Relaxed structures from a DFT study of Cl at the Σ9 (114)[1-10] symmetric tilt grain boundary in fcc Cu

They can include metastable forms and reference structures, such as a clean host or a free molecule. Learned potentials proposed many of the starting structures, and made any amorphous part.

A periodic cell (1 Cl and 215 Cu atoms), relaxed in r2SCAN with the first 32 atoms held:
216
Lattice="10.1135 0 0 5.0567 10.727 0 0 0 22.9923" pbc="T T T"
Cu 5.689 7.987 0.037
Cu 8.217 7.987 0.037
Cu 10.745 7.987 0.037
Cu 13.273 7.987 0.037
Cu 3.16 4.641 0.603
Cu 5.689 4.641 0.603
Cu 8.217 4.641 0.603
Cu 10.745 4.641 0.603
Cu 0.632 0.581 1.017
Cu 3.16 0.581 1.017
Cu 5.689 0.581 1.017
Cu 8.217 0.581 1.017
Cu 4.425 6.601 1.585
Cu 6.953 6.601 1.585
Cu 9.481 6.601 1.585
Cu 12.009 6.601 1.585
Cu 0.632 1.237 21.408
Cu 3.16 1.237 21.408
Cu 5.689 1.237 21.408
Cu 8.217 1.237 21.408
Cu 4.425 5.945 21.976
Cu 6.953 5.945 21.976
Cu 9.481 5.945 21.976
Cu 12.009 5.945 21.976
Cu 6.953 10.004 22.389
Cu 9.481 10.004 22.389
Cu 12.009 10.004 22.389
Cu 14.538 10.004 22.389
Cu 1.896 2.623 22.955
Cu 4.425 2.623 22.955
Cu 6.953 2.623 22.955
Cu 9.481 2.623 22.955
Cu 4.427 9.213 2.005
Cu 6.953 9.212 2.008
Cu 9.481 9.208 2.007
Cu 12.012 9.21 2.006
Cu 3.162 2.747 2.146
Cu 5.69 2.747 2.145
Cu 8.22 2.746 2.146
Cu 10.747 2.746 2.147
Cu 3.159 5.034 3.024
Cu 5.688 5.035 3.022
Cu 8.218 5.034 3.023
Cu 10.745 5.034 3.027
Cu 6.953 0.835 3.15
Cu 1.897 0.832 3.152
Cu 4.428 0.834 3.15
Cu 9.485 0.833 3.152
Cu 5.689 7.467 3.57
Cu 8.216 7.469 3.567
Cu 10.747 7.47 3.572
Cu 13.276 7.47 3.568
Cu 1.899 3.264 4.226
Cu 4.426 3.269 4.225
Cu 6.955 3.268 4.223
Cu 9.481 3.264 4.226
Cu 5.693 9.758 4.297
Cu 8.223 9.758 4.295
Cu 10.751 9.761 4.29
Cu 13.277 9.758 4.294
Cu 4.428 5.738 5.033
Cu 6.956 5.737 5.034
Cu 9.481 5.744 5.033
Cu 12.016 5.745 5.033
Cu 3.176 1.401 5.221
Cu 5.693 1.414 5.235
Cu 8.21 1.401 5.22
Cu 10.75 1.403 5.235
Cu 4.431 8.047 5.736
Cu 6.958 8.048 5.736
Cu 9.487 8.052 5.74
Cu 12.016 8.052 5.74
Cu 5.694 3.967 6.245
Cu 10.749 3.972 6.24
Cu 3.165 3.971 6.252
Cu 8.221 3.971 6.251
Cu 6.971 10.354 6.437
Cu 9.495 10.36 6.438
Cu 12.007 10.359 6.438
Cu 14.533 10.354 6.437
Cu 1.938 2.09 7.212
Cu 9.453 2.088 7.21
Cu 3.18 6.349 7.172
Cu 5.695 6.336 7.179
Cu 8.208 6.35 7.172
Cu 10.751 6.341 7.177
Cu 4.438 2.105 7.258
Cu 6.953 2.103 7.257
Cu 5.698 8.612 7.915
Cu 8.229 8.626 7.913
Cu 10.755 8.631 7.909
Cu 13.279 8.625 7.913
Cu 4.438 4.548 8.342
Cu 6.951 4.547 8.342
Cu 9.453 4.594 8.329
Cu 12.05 4.595 8.328
Cu 0.64 0.275 8.422
Cu 3.189 0.32 8.46
Cu 5.695 0.329 8.47
Cu 8.203 0.319 8.46
Cl 10.763 2.525 9.441
Cu 3.254 2.622 9.354
Cu 5.694 2.619 9.353
Cu 8.136 2.622 9.354
Cu 4.435 6.887 9.492
Cu 6.958 6.888 9.492
Cu 9.484 6.891 9.489
Cu 12.02 6.89 9.489
Cu 6.968 9.49 9.907
Cu 9.496 9.475 9.911
Cu 12.011 9.475 9.911
Cu 14.538 9.488 9.905
Cu 3.175 4.782 10.505
Cu 5.696 4.781 10.495
Cu 8.216 4.78 10.504
Cu 10.75 4.846 10.486
Cu 3.195 0.698 10.9
Cu 5.696 0.711 10.899
Cu 8.196 0.698 10.9
Cu 0.635 0.662 10.951
Cu 5.696 8.127 11.471
Cu 8.224 8.117 11.474
Cu 10.752 8.111 11.479
Cu 13.281 8.114 11.474
Cu 4.438 2.729 11.556
Cu 6.952 2.729 11.555
Cu 9.44 2.692 11.649
Cu 1.95 2.687 11.658
Cu 4.442 6.104 12.109
Cu 6.95 6.104 12.108
Cu 9.48 6.092 12.111
Cu 12.023 6.091 12.111
Cu 9.497 10.144 12.54
Cu 12.003 10.142 12.539
Cu 6.973 10.157 12.543
Cu 14.527 10.153 12.542
Cu 3.178 4.148 13.095
Cu 5.696 4.135 13.089
Cu 8.213 4.148 13.093
Cu 10.751 4.141 13.085
Cu 3.178 1.505 13.55
Cu 5.695 1.519 13.527
Cu 8.213 1.504 13.547
Cu 10.752 1.507 13.552
Cu 4.433 7.988 13.656
Cu 6.96 7.989 13.655
Cu 9.489 7.979 13.656
Cu 12.017 7.979 13.656
Cu 4.433 5.7 14.534
Cu 6.96 5.701 14.534
Cu 9.489 5.699 14.539
Cu 12.017 5.698 14.539
Cu 5.693 9.891 14.678
Cu 8.225 9.889 14.679
Cu 10.75 9.89 14.682
Cu 13.276 9.888 14.679
Cu 1.902 3.264 15.082
Cu 4.432 3.265 15.082
Cu 6.959 3.265 15.082
Cu 9.486 3.264 15.082
Cu 5.695 7.469 15.733
Cu 8.221 7.472 15.736
Cu 10.751 7.472 15.735
Cu 13.281 7.47 15.736
Cu 1.901 0.968 15.819
Cu 4.429 0.97 15.816
Cu 6.957 0.971 15.816
Cu 9.484 0.968 15.818
Cu 3.167 4.994 16.549
Cu 5.695 4.996 16.548
Cu 8.222 4.995 16.549
Cu 10.751 4.994 16.549
Cu 4.428 9.322 16.761
Cu 6.955 9.322 16.762
Cu 9.483 9.322 16.764
Cu 12.013 9.322 16.763
Cu 3.164 2.684 17.253
Cu 5.691 2.687 17.252
Cu 8.22 2.685 17.254
Cu 10.749 2.684 17.251
Cu 4.427 6.77 17.754
Cu 6.956 6.771 17.754
Cu 9.484 6.771 17.752
Cu 12.012 6.771 17.752
Cu 0.633 0.377 17.96
Cu 3.161 0.374 17.958
Cu 5.69 0.376 17.957
Cu 8.218 0.374 17.957
Cu 4.428 4.398 18.692
Cu 6.956 4.398 18.693
Cu 9.485 4.398 18.692
Cu 12.013 4.398 18.692
Cu 5.689 8.623 18.775
Cu 8.217 8.623 18.778
Cu 10.746 8.623 18.777
Cu 13.274 8.621 18.778
Cu 1.896 2.107 19.422
Cu 4.425 2.106 19.422
Cu 6.953 2.106 19.422
Cu 9.482 2.106 19.421
Cu 3.16 6.197 19.838
Cu 5.689 6.197 19.839
Cu 8.218 6.197 19.838
Cu 10.746 6.198 19.838
Cu 6.953 10.398 19.968
Cu 9.481 10.398 19.969
Cu 12.009 10.398 19.969
Cu 14.538 10.397 19.968
Cu 4.425 8.109 20.851
Cu 6.951 8.109 20.851
Cu 9.48 8.109 20.851
Cu 12.008 8.109 20.851
Cu 3.163 3.849 20.983
Cu 5.691 3.847 20.981
Cu 8.22 3.85 20.984
Cu 10.748 3.849 20.983

A periodic cell (1 Cl and 215 Cu atoms), relaxed in r2SCAN with the first 32 atoms held:
216
Lattice="10.1135 0 0 5.0567 10.727 0 0 0 22.9923" pbc="T T T"
Cu 5.689 7.987 0.037
Cu 8.217 7.987 0.037
Cu 10.745 7.987 0.037
Cu 13.273 7.987 0.037
Cu 3.16 4.641 0.603
Cu 5.689 4.641 0.603
Cu 8.217 4.641 0.603
Cu 10.745 4.641 0.603
Cu 0.632 0.581 1.017
Cu 3.16 0.581 1.017
Cu 5.689 0.581 1.017
Cu 8.217 0.581 1.017
Cu 4.425 6.601 1.585
Cu 6.953 6.601 1.585
Cu 9.481 6.601 1.585
Cu 12.009 6.601 1.585
Cu 0.632 1.237 21.408
Cu 3.16 1.237 21.408
Cu 5.689 1.237 21.408
Cu 8.217 1.237 21.408
Cu 4.425 5.945 21.976
Cu 6.953 5.945 21.976
Cu 9.481 5.945 21.976
Cu 12.009 5.945 21.976
Cu 6.953 10.004 22.389
Cu 9.481 10.004 22.389
Cu 12.009 10.004 22.389
Cu 14.538 10.004 22.389
Cu 1.896 2.623 22.955
Cu 4.425 2.623 22.955
Cu 6.953 2.623 22.955
Cu 9.481 2.623 22.955
Cu 4.422 9.212 2.007
Cu 6.951 9.212 2.008
Cu 9.48 9.211 2.01
Cu 12.008 9.212 2.009
Cu 3.162 2.744 2.139
Cu 5.691 2.745 2.141
Cu 8.218 2.745 2.139
Cu 10.746 2.743 2.14
Cu 3.164 5.03 3.018
Cu 5.689 5.032 3.02
Cu 8.214 5.03 3.017
Cu 10.745 5.028 3.017
Cu 1.897 0.835 3.156
Cu 4.426 0.836 3.157
Cu 6.953 0.836 3.158
Cu 9.48 0.834 3.156
Cu 5.687 7.467 3.568
Cu 8.214 7.466 3.566
Cu 10.744 7.466 3.568
Cu 13.275 7.466 3.567
Cu 1.9 3.255 4.21
Cu 4.428 3.257 4.217
Cu 6.952 3.258 4.217
Cu 9.479 3.256 4.211
Cu 5.689 9.76 4.294
Cu 8.217 9.76 4.296
Cu 10.746 9.761 4.297
Cu 13.276 9.76 4.297
Cu 4.43 5.731 5.03
Cu 6.952 5.731 5.03
Cu 9.482 5.724 5.021
Cu 12.013 5.724 5.021
Cu 3.163 1.408 5.243
Cu 5.691 1.409 5.249
Cu 8.22 1.409 5.244
Cu 10.748 1.407 5.241
Cu 4.432 8.044 5.733
Cu 6.951 8.044 5.731
Cu 9.479 8.043 5.722
Cu 12.018 8.042 5.723
Cu 3.166 3.947 6.235
Cu 8.22 3.946 6.234
Cu 10.749 3.938 6.224
Cu 5.693 3.955 6.243
Cu 6.956 10.353 6.437
Cu 9.482 10.357 6.439
Cu 12.016 10.356 6.439
Cu 14.543 10.353 6.438
Cu 3.18 6.313 7.146
Cu 8.21 6.313 7.144
Cu 10.752 6.312 7.137
Cu 5.695 6.325 7.183
Cu 1.904 2.095 7.269
Cu 4.431 2.103 7.272
Cu 6.958 2.103 7.271
Cu 9.486 2.094 7.269
Cu 5.696 8.618 7.901
Cu 8.221 8.612 7.898
Cu 10.752 8.632 7.862
Cu 13.284 8.613 7.899
Cu 4.431 4.527 8.335
Cu 6.961 4.527 8.335
Cu 9.495 4.488 8.318
Cu 12.011 4.49 8.319
Cu 0.638 0.316 8.456
Cu 3.159 0.325 8.456
Cu 5.695 0.33 8.462
Cu 8.229 0.325 8.456
Cu 9.422 6.773 9.292
Cu 12.085 6.78 9.294
Cu 3.17 2.607 9.357
Cu 5.696 2.617 9.353
Cu 8.219 2.606 9.357
Cu 10.751 2.583 9.354
Cu 4.443 6.885 9.496
Cu 6.95 6.883 9.495
Cu 6.954 9.482 9.895
Cu 9.454 9.525 9.889
Cu 12.05 9.523 9.889
Cu 14.551 9.482 9.895
Cu 10.756 4.721 10.502
Cu 3.17 4.774 10.48
Cu 5.698 4.773 10.485
Cu 8.228 4.771 10.481
Cu 0.639 0.704 10.893
Cu 3.165 0.709 10.894
Cu 5.697 0.72 10.897
Cu 8.227 0.708 10.893
Cl 10.746 7.85 11.118
Cu 1.906 2.721 11.549
Cu 4.43 2.731 11.541
Cu 6.961 2.73 11.544
Cu 9.486 2.72 11.549
Cu 5.697 8.13 11.478
Cu 8.166 8.16 11.516
Cu 13.34 8.161 11.515
Cu 4.441 6.098 12.097
Cu 6.956 6.097 12.097
Cu 9.435 6.048 12.155
Cu 12.075 6.051 12.154
Cu 6.959 10.172 12.544
Cu 14.545 10.172 12.544
Cu 9.472 10.266 12.603
Cu 12.032 10.264 12.602
Cu 3.173 4.123 13.097
Cu 5.695 4.135 13.082
Cu 8.218 4.121 13.098
Cu 10.752 4.125 13.093
Cu 10.752 1.528 13.532
Cu 5.694 1.563 13.55
Cu 3.149 1.565 13.553
Cu 8.242 1.565 13.553
Cu 4.438 7.991 13.668
Cu 6.956 7.989 13.668
Cu 9.462 8.023 13.696
Cu 12.047 8.024 13.698
Cu 4.434 5.703 14.53
Cu 6.955 5.701 14.53
Cu 9.49 5.709 14.546
Cu 12.014 5.711 14.545
Cu 5.696 9.906 14.68
Cu 8.212 9.914 14.689
Cu 10.752 9.905 14.684
Cu 13.293 9.915 14.69
Cu 1.898 3.28 15.098
Cu 4.43 3.279 15.093
Cu 6.96 3.277 15.093
Cu 9.492 3.278 15.099
Cu 5.695 7.475 15.741
Cu 10.752 7.479 15.738
Cu 1.899 0.984 15.825
Cu 4.428 0.984 15.825
Cu 6.959 0.983 15.826
Cu 9.489 0.982 15.825
Cu 8.214 7.47 15.752
Cu 13.29 7.47 15.753
Cu 3.168 5.004 16.552
Cu 5.694 5.005 16.555
Cu 8.22 5.002 16.553
Cu 10.751 5.003 16.56
Cu 4.43 9.331 16.764
Cu 6.955 9.331 16.765
Cu 9.483 9.331 16.766
Cu 12.014 9.331 16.765
Cu 3.162 2.696 17.264
Cu 5.691 2.696 17.258
Cu 8.221 2.693 17.262
Cu 10.748 2.692 17.262
Cu 4.43 6.775 17.764
Cu 6.955 6.775 17.764
Cu 9.484 6.777 17.759
Cu 12.013 6.777 17.758
Cu 0.633 0.382 17.962
Cu 3.16 0.383 17.963
Cu 5.69 0.382 17.958
Cu 8.22 0.382 17.963
Cu 4.425 4.403 18.7
Cu 6.955 4.404 18.701
Cu 9.483 4.404 18.698
Cu 12.011 4.405 18.698
Cu 5.689 8.63 18.779
Cu 8.217 8.629 18.78
Cu 10.746 8.628 18.777
Cu 13.275 8.628 18.779
Cu 1.895 2.112 19.427
Cu 4.425 2.11 19.424
Cu 6.952 2.11 19.424
Cu 9.481 2.111 19.428
Cu 3.159 6.202 19.842
Cu 5.689 6.201 19.844
Cu 8.218 6.201 19.842
Cu 10.746 6.202 19.841
Cu 6.953 10.4 19.971
Cu 9.482 10.4 19.968
Cu 12.009 10.4 19.969
Cu 14.538 10.4 19.971
Cu 4.424 8.111 20.852
Cu 6.952 8.111 20.852
Cu 9.48 8.112 20.851
Cu 12.008 8.112 20.851
Cu 3.161 3.849 20.987
Cu 5.69 3.849 20.985
Cu 8.219 3.849 20.986
Cu 10.746 3.852 20.986

A periodic cell (1 Cl and 215 Cu atoms), relaxed in r2SCAN with the first 32 atoms held:
216
Lattice="10.1135 0 0 5.0567 10.727 0 0 0 22.9923" pbc="T T T"
Cu 5.689 7.987 0.037
Cu 8.217 7.987 0.037
Cu 10.745 7.987 0.037
Cu 13.273 7.987 0.037
Cu 3.16 4.641 0.603
Cu 5.689 4.641 0.603
Cu 8.217 4.641 0.603
Cu 10.745 4.641 0.603
Cu 0.632 0.581 1.017
Cu 3.16 0.581 1.017
Cu 5.689 0.581 1.017
Cu 8.217 0.581 1.017
Cu 4.425 6.601 1.585
Cu 6.953 6.601 1.585
Cu 9.481 6.601 1.585
Cu 12.009 6.601 1.585
Cu 0.632 1.237 21.408
Cu 3.16 1.237 21.408
Cu 5.689 1.237 21.408
Cu 8.217 1.237 21.408
Cu 4.425 5.945 21.976
Cu 6.953 5.945 21.976
Cu 9.481 5.945 21.976
Cu 12.009 5.945 21.976
Cu 6.953 10.004 22.389
Cu 9.481 10.004 22.389
Cu 12.009 10.004 22.389
Cu 14.538 10.004 22.389
Cu 1.896 2.623 22.955
Cu 4.425 2.623 22.955
Cu 6.953 2.623 22.955
Cu 9.481 2.623 22.955
Cu 4.424 9.212 2.007
Cu 6.951 9.21 2.009
Cu 9.479 9.211 2.005
Cu 12.008 9.212 2.01
Cu 3.164 2.746 2.141
Cu 5.691 2.747 2.143
Cu 8.217 2.747 2.143
Cu 10.745 2.746 2.141
Cu 3.164 5.033 3.021
Cu 5.694 5.033 3.023
Cu 8.216 5.034 3.022
Cu 10.746 5.033 3.021
Cu 1.897 0.837 3.153
Cu 4.426 0.837 3.155
Cu 6.954 0.839 3.159
Cu 9.482 0.837 3.156
Cu 5.689 7.466 3.57
Cu 8.216 7.466 3.568
Cu 10.745 7.466 3.568
Cu 13.274 7.466 3.568
Cu 1.899 3.259 4.211
Cu 4.429 3.263 4.216
Cu 6.956 3.265 4.223
Cu 9.482 3.263 4.216
Cu 5.693 9.761 4.293
Cu 8.217 9.761 4.29
Cu 10.748 9.762 4.292
Cu 13.277 9.762 4.293
Cu 4.432 5.726 5.036
Cu 6.958 5.735 5.042
Cu 9.483 5.726 5.035
Cu 12.013 5.727 5.032
Cu 3.165 1.411 5.237
Cu 5.692 1.415 5.244
Cu 8.222 1.415 5.244
Cu 10.75 1.411 5.239
Cu 4.443 8.039 5.718
Cu 6.957 8.044 5.736
Cu 9.472 8.038 5.715
Cu 12.015 8.04 5.726
Cu 3.167 3.947 6.232
Cu 10.751 3.945 6.232
Cu 5.697 3.954 6.249
Cu 8.221 3.953 6.248
Cu 6.959 10.358 6.435
Cu 9.479 10.361 6.43
Cu 12.015 10.365 6.44
Cu 14.552 10.362 6.432
Cu 3.168 6.306 7.177
Cu 5.696 6.324 7.188
Cu 8.225 6.323 7.188
Cu 10.752 6.303 7.178
Cu 1.904 2.092 7.268
Cu 4.422 2.112 7.268
Cu 6.96 2.096 7.278
Cu 9.496 2.111 7.269
Cu 10.672 8.618 7.802
Cu 13.362 8.619 7.809
Cu 5.716 8.616 7.912
Cu 8.206 8.614 7.911
Cu 4.434 4.513 8.342
Cu 6.961 4.526 8.344
Cu 9.487 4.511 8.342
Cu 12.017 4.468 8.316
Cu 0.647 0.32 8.462
Cu 3.16 0.318 8.462
Cu 5.656 0.355 8.454
Cu 8.263 0.353 8.456
Cu 3.166 2.592 9.359
Cu 5.699 2.606 9.364
Cu 8.217 2.604 9.364
Cu 10.75 2.592 9.359
Cu 12.022 6.644 9.456
Cu 4.456 6.849 9.489
Cu 9.467 6.841 9.492
Cu 6.961 6.871 9.494
Cl 12.005 9.115 9.787
Cu 4.501 9.494 9.918
Cu 6.962 9.483 9.919
Cu 9.422 9.493 9.92
Cu 3.18 4.742 10.5
Cu 10.748 4.741 10.5
Cu 5.706 4.766 10.494
Cu 8.22 4.763 10.495
Cu 0.64 0.715 10.906
Cu 3.166 0.715 10.906
Cu 5.676 0.741 10.931
Cu 8.245 0.74 10.931
Cu 4.422 2.748 11.547
Cu 9.498 2.748 11.548
Cu 5.705 8.105 11.482
Cu 8.218 8.102 11.482
Cu 13.322 8.123 11.546
Cu 1.903 2.723 11.553
Cu 6.96 2.724 11.56
Cu 10.715 8.121 11.55
Cu 4.431 6.088 12.1
Cu 6.962 6.087 12.109
Cu 9.495 6.085 12.101
Cu 12.019 6.092 12.095
Cu 6.96 10.152 12.538
Cu 9.492 10.155 12.542
Cu 14.542 10.156 12.544
Cu 12.017 10.256 12.643
Cu 3.163 4.127 13.094
Cu 5.692 4.135 13.088
Cu 8.224 4.136 13.089
Cu 10.755 4.127 13.095
Cu 3.163 1.519 13.531
Cu 5.683 1.545 13.545
Cu 8.238 1.544 13.546
Cu 10.758 1.519 13.532
Cu 4.442 7.985 13.669
Cu 6.96 7.984 13.661
Cu 9.48 7.983 13.669
Cu 12.02 8.005 13.667
Cu 4.431 5.697 14.531
Cu 6.958 5.699 14.533
Cu 9.485 5.695 14.532
Cu 12.015 5.703 14.526
Cu 5.701 9.898 14.68
Cu 8.218 9.897 14.68
Cu 10.737 9.891 14.7
Cu 13.294 9.891 14.701
Cu 1.901 3.269 15.089
Cu 4.428 3.268 15.087
Cu 6.959 3.269 15.084
Cu 9.488 3.266 15.086
Cu 5.694 7.468 15.737
Cu 8.223 7.468 15.737
Cu 10.751 7.465 15.74
Cu 13.28 7.466 15.739
Cu 1.901 0.975 15.82
Cu 4.425 0.974 15.82
Cu 6.957 0.973 15.817
Cu 9.49 0.974 15.82
Cu 3.164 4.999 16.547
Cu 5.692 4.996 16.55
Cu 8.22 4.996 16.55
Cu 10.749 4.999 16.547
Cu 4.431 9.319 16.767
Cu 6.956 9.323 16.765
Cu 9.481 9.319 16.766
Cu 12.013 9.319 16.764
Cu 3.163 2.689 17.256
Cu 5.691 2.688 17.255
Cu 8.219 2.687 17.255
Cu 10.748 2.688 17.256
Cu 4.428 6.771 17.758
Cu 6.955 6.773 17.753
Cu 9.483 6.771 17.758
Cu 12.012 6.77 17.757
Cu 0.633 0.377 17.959
Cu 3.162 0.377 17.959
Cu 5.69 0.376 17.957
Cu 8.219 0.375 17.958
Cu 4.425 4.4 18.694
Cu 6.954 4.4 18.695
Cu 9.482 4.4 18.695
Cu 12.011 4.4 18.692
Cu 5.689 8.624 18.78
Cu 8.218 8.624 18.78
Cu 10.746 8.623 18.779
Cu 13.274 8.623 18.779
Cu 1.896 2.107 19.421
Cu 4.425 2.107 19.423
Cu 6.952 2.107 19.421
Cu 9.48 2.107 19.422
Cu 3.16 6.197 19.841
Cu 5.69 6.198 19.84
Cu 8.217 6.198 19.84
Cu 10.746 6.197 19.84
Cu 6.954 10.399 19.969
Cu 9.482 10.398 19.969
Cu 12.01 10.399 19.968
Cu 14.539 10.398 19.97
Cu 4.423 8.109 20.852
Cu 6.952 8.11 20.851
Cu 9.481 8.11 20.852
Cu 12.009 8.111 20.852
Cu 3.16 3.848 20.983
Cu 5.688 3.849 20.983
Cu 8.217 3.848 20.984
Cu 10.746 3.847 20.983

A periodic cell (1 Cl and 216 Cu atoms), relaxed in r2SCAN with the first 32 atoms held:
217
Lattice="10.1135 0 0 5.0567 10.727 0 0 0 22.9923" pbc="T T T"
Cu 5.689 7.987 0.037
Cu 8.217 7.987 0.037
Cu 10.745 7.987 0.037
Cu 13.273 7.987 0.037
Cu 3.16 4.641 0.603
Cu 5.689 4.641 0.603
Cu 8.217 4.641 0.603
Cu 10.745 4.641 0.603
Cu 0.632 0.581 1.017
Cu 3.16 0.581 1.017
Cu 5.689 0.581 1.017
Cu 8.217 0.581 1.017
Cu 4.425 6.601 1.585
Cu 6.953 6.601 1.585
Cu 9.481 6.601 1.585
Cu 12.009 6.601 1.585
Cu 0.632 1.237 21.408
Cu 3.16 1.237 21.408
Cu 5.689 1.237 21.408
Cu 8.217 1.237 21.408
Cu 4.425 5.945 21.976
Cu 6.953 5.945 21.976
Cu 9.481 5.945 21.976
Cu 12.009 5.945 21.976
Cu 6.953 10.004 22.389
Cu 9.481 10.004 22.389
Cu 12.009 10.004 22.389
Cu 14.538 10.004 22.389
Cu 1.896 2.623 22.955
Cu 4.425 2.623 22.955
Cu 6.953 2.623 22.955
Cu 9.481 2.623 22.955
Cu 4.426 9.206 1.997
Cu 6.951 9.207 1.997
Cu 9.48 9.21 1.998
Cu 12.01 9.21 1.999
Cu 3.16 2.729 2.124
Cu 5.689 2.731 2.131
Cu 8.218 2.729 2.124
Cu 10.747 2.731 2.123
Cu 3.165 5.004 2.984
Cu 5.688 5.002 2.987
Cu 8.211 5.003 2.983
Cu 10.745 5.006 2.99
Cu 1.896 0.824 3.156
Cu 4.424 0.83 3.159
Cu 6.954 0.831 3.161
Cu 9.482 0.825 3.157
Cu 8.213 7.447 3.537
Cu 13.276 7.447 3.539
Cu 10.744 7.45 3.542
Cu 5.688 7.438 3.55
Cu 1.897 3.224 4.185
Cu 4.422 3.226 4.196
Cu 6.956 3.225 4.195
Cu 9.481 3.223 4.184
Cu 5.691 9.733 4.27
Cu 8.218 9.742 4.266
Cu 10.747 9.746 4.27
Cu 13.277 9.742 4.267
Cu 4.433 5.664 4.979
Cu 6.949 5.663 4.976
Cu 9.46 5.668 4.959
Cu 12.036 5.668 4.961
Cu 10.749 1.39 5.247
Cu 3.158 1.394 5.259
Cu 5.691 1.391 5.263
Cu 8.225 1.393 5.258
Cu 4.425 7.986 5.674
Cu 6.959 7.986 5.674
Cu 9.469 8.005 5.667
Cu 12.028 8.004 5.666
Cu 3.156 3.88 6.223
Cu 5.691 3.868 6.221
Cu 8.228 3.877 6.22
Cu 10.749 3.866 6.216
Cu 6.951 10.306 6.397
Cu 9.47 10.328 6.402
Cu 12.027 10.328 6.401
Cu 14.548 10.306 6.396
Cu 10.749 6.243 6.904
Cu 3.187 6.216 7.094
Cu 5.694 6.197 7.061
Cu 8.2 6.214 7.089
Cu 1.888 2.025 7.313
Cu 9.498 2.024 7.313
Cu 4.419 2.059 7.312
Cu 6.968 2.058 7.311
Cu 10.751 8.652 7.746
Cu 5.696 8.511 7.778
Cu 8.236 8.531 7.807
Cu 13.269 8.537 7.804
Cu 9.448 4.32 8.337
Cu 12.048 4.321 8.338
Cu 4.425 4.399 8.345
Cu 6.961 4.395 8.344
Cu 0.636 0.177 8.441
Cu 3.139 0.246 8.434
Cu 8.246 0.247 8.433
Cu 5.693 0.306 8.422
Cl 10.756 6.316 9.16
Cu 4.545 6.681 9.235
Cu 6.859 6.677 9.229
Cu 5.691 2.545 9.44
Cu 10.748 2.445 9.452
Cu 3.164 2.502 9.458
Cu 8.219 2.501 9.459
Cu 4.4 9.209 9.778
Cu 6.986 9.206 9.778
Cu 9.509 9.462 9.803
Cu 11.991 9.462 9.803
Cu 8.894 7.17 10.109
Cu 12.619 7.171 10.103
Cu 5.697 4.737 10.537
Cu 3.199 4.683 10.59
Cu 8.193 4.681 10.59
Cu 0.636 0.412 10.836
Cu 10.752 4.51 10.758
Cu 3.137 0.517 10.868
Cu 8.249 0.517 10.868
Cu 5.692 0.585 10.871
Cu 1.892 2.508 11.679
Cu 9.494 2.506 11.68
Cu 4.424 2.575 11.655
Cu 6.961 2.574 11.655
Cu 10.751 8.468 11.69
Cu 5.694 8.572 11.715
Cu 8.225 8.668 11.791
Cu 13.276 8.666 11.792
Cu 4.407 6.39 11.932
Cu 6.986 6.391 11.929
Cu 9.491 6.232 12.229
Cu 12.015 6.235 12.226
Cu 6.947 10.527 12.814
Cu 9.504 10.511 12.79
Cu 11.996 10.509 12.79
Cu 14.552 10.525 12.814
Cu 5.692 4.279 12.987
Cu 3.156 4.212 13.05
Cu 8.231 4.208 13.051
Cu 10.751 4.174 13.15
Cu 3.169 1.724 13.743
Cu 5.692 1.744 13.72
Cu 8.216 1.722 13.744
Cu 10.748 1.708 13.786
Cu 4.442 8.139 13.764
Cu 6.947 8.139 13.763
Cu 9.499 8.13 13.788
Cu 12.002 8.13 13.789
Cu 4.422 5.822 14.445
Cu 6.966 5.821 14.445
Cu 9.492 5.785 14.589
Cu 12.01 5.786 14.587
Cu 5.693 9.992 14.849
Cu 8.225 9.992 14.825
Cu 10.749 10.01 14.836
Cu 13.273 9.991 14.826
Cu 4.435 3.439 15.113
Cu 6.948 3.439 15.111
Cu 1.912 3.4 15.175
Cu 9.473 3.399 15.175
Cu 5.693 7.525 15.791
Cu 8.212 7.534 15.799
Cu 10.749 7.54 15.824
Cu 13.287 7.533 15.8
Cu 1.904 1.074 15.921
Cu 4.425 1.105 15.9
Cu 6.955 1.105 15.899
Cu 9.476 1.074 15.921
Cu 5.692 5.113 16.531
Cu 3.186 5.093 16.571
Cu 8.197 5.094 16.571
Cu 10.749 5.076 16.608
Cu 4.425 9.373 16.856
Cu 6.954 9.372 16.856
Cu 9.479 9.387 16.852
Cu 12.013 9.388 16.851
Cu 3.169 2.78 17.305
Cu 5.689 2.798 17.284
Cu 8.21 2.781 17.304
Cu 10.747 2.761 17.314
Cu 4.431 6.828 17.806
Cu 6.95 6.829 17.807
Cu 9.476 6.82 17.807
Cu 12.018 6.82 17.807
Cu 0.631 0.439 18.01
Cu 3.16 0.45 18.006
Cu 5.687 0.463 17.994
Cu 8.215 0.45 18.006
Cu 9.477 4.446 18.725
Cu 12.017 4.446 18.727
Cu 4.433 4.458 18.716
Cu 6.947 4.458 18.716
Cu 5.688 8.658 18.833
Cu 8.218 8.656 18.827
Cu 10.745 8.654 18.819
Cu 13.271 8.656 18.827
Cu 1.897 2.15 19.456
Cu 4.426 2.159 19.451
Cu 6.95 2.159 19.45
Cu 9.479 2.151 19.456
Cu 3.162 6.226 19.867
Cu 5.689 6.231 19.868
Cu 8.217 6.225 19.867
Cu 10.746 6.224 19.864
Cu 6.953 10.42 19.986
Cu 9.483 10.424 19.978
Cu 12.004 10.423 19.978
Cu 14.533 10.42 19.985
Cu 4.421 8.123 20.874
Cu 6.954 8.123 20.873
Cu 9.482 8.123 20.869
Cu 12.007 8.123 20.869
Cu 3.162 3.866 20.999
Cu 5.689 3.866 21.002
Cu 8.217 3.866 21
Cu 10.746 3.864 21.002
